Relaxed crystal structures

Ti16Co13 (I-43m), relaxed in r2SCAN:
{"group": "I-43m", "cell": {"a": 9.228}, "sites": [["Ti", "8c", 0.1601, 0.1601, 0.1601], ["Ti", "24g", 0.1461, 0.1461, 0.4604], ["Co", "2a", 0, 0, 0], ["Co", "24g", 0.0916, 0.0916, 0.7224]]}

Li12Mg5Al12 (I-43m), relaxed in r2SCAN:
{"group": "I-43m", "cell": {"a": 10.094}, "sites": [["Mg", "2a", 0, 0, 0], ["Mg", "8c", 0.1839, 0.1839, 0.1839], ["Li", "24g", 0.139, 0.139, 0.4581], ["Al", "24g", 0.0929, 0.0929, 0.7183]]}

Ca4Mg13Al12 (I-43m), relaxed in r2SCAN:
{"group": "I-43m", "cell": {"a": 10.689}, "sites": [["Mg", "2a", 0, 0, 0], ["Ca", "8c", 0.1845, 0.1845, 0.1845], ["Mg", "24g", 0.1445, 0.1445, 0.4704], ["Al", "24g", 0.0896, 0.0896, 0.724]]}

Li4YMg12Al12 (I-43m), relaxed in r2SCAN:
{"group": "I-43m", "cell": {"a": 10.416}, "sites": [["Y", "2a", 0, 0, 0], ["Li", "8c", 0.1761, 0.1761, 0.1761], ["Mg", "24g", 0.1419, 0.1419, 0.4567], ["Al", "24g", 0.0907, 0.0907, 0.7228]]}

Li4ScZn12Al12 (I-43m), relaxed in r2SCAN:
{"group": "I-43m", "cell": {"a": 9.621}, "sites": [["Sc", "2a", 0, 0, 0], ["Li", "8c", 0.1822, 0.1822, 0.1822], ["Al", "24g", 0.1422, 0.1422, 0.4613], ["Zn", "24g", 0.0916, 0.0916, 0.7173]]}

Na4CaCd12In12 (I-43m), relaxed in r2SCAN:
{"group": "I-43m", "cell": {"a": 11.181}, "sites": [["Ca", "2a", 0, 0, 0], ["Na", "8c", 0.1854, 0.1854, 0.1854], ["In", "24g", 0.1445, 0.1445, 0.4646], ["Cd", "24g", 0.0899, 0.0899, 0.7203]]}

Li4MgZn12Ga12 (I-43m), relaxed in r2SCAN:
{"group": "I-43m", "cell": {"a": 9.681}, "sites": [["Mg", "2a", 0, 0, 0], ["Li", "8c", 0.1834, 0.1834, 0.1834], ["Ga", "24g", 0.141, 0.141, 0.4549], ["Zn", "24g", 0.0922, 0.0922, 0.7158]]}

Li4MgZn12Al12 (I-43m), relaxed in r2SCAN:
{"group": "I-43m", "cell": {"a": 9.61}, "sites": [["Mg", "2a", 0, 0, 0], ["Li", "8c", 0.1786, 0.1786, 0.1786], ["Al", "24g", 0.1419, 0.1419, 0.4575], ["Zn", "24g", 0.0923, 0.0923, 0.7149]]}

Na5Cd12In12 (I-43m), relaxed in r2SCAN:
{"group": "I-43m", "cell": {"a": 11.174}, "sites": [["Na", "2a", 0, 0, 0], ["Na", "8c", 0.1803, 0.1803, 0.1803], ["In", "24g", 0.144, 0.144, 0.4619], ["Cd", "24g", 0.0905, 0.0905, 0.7194]]}

Na5Cd12In12 (P-6m2), relaxed in r2SCAN:
{"group": "P-6m2", "cell": {"a": 6.171, "c": 23.781}, "sites": [["Na", "1a", 0, 0, 0], ["Na", "2g", 0, 0, 0.2068], ["Na", "2g", 0, 0, 0.3959], ["Cd", "1c", "1/3", "2/3", 0], ["Cd", "2h", "1/3", "2/3", 0.1965], ["Cd", "2h", "1/3", "2/3", 0.4027], ["Cd", "2i", "2/3", "1/3", 0.1994], ["Cd", "2i", "2/3", "1/3", 0.4026], ["Cd", "3k", 0.4999, 0.5001, 0.5], ["In", "6n", 0.5051, 0.4949, 0.0949], ["In", "6n", 0.4993, 0.5007, 0.3001]]}
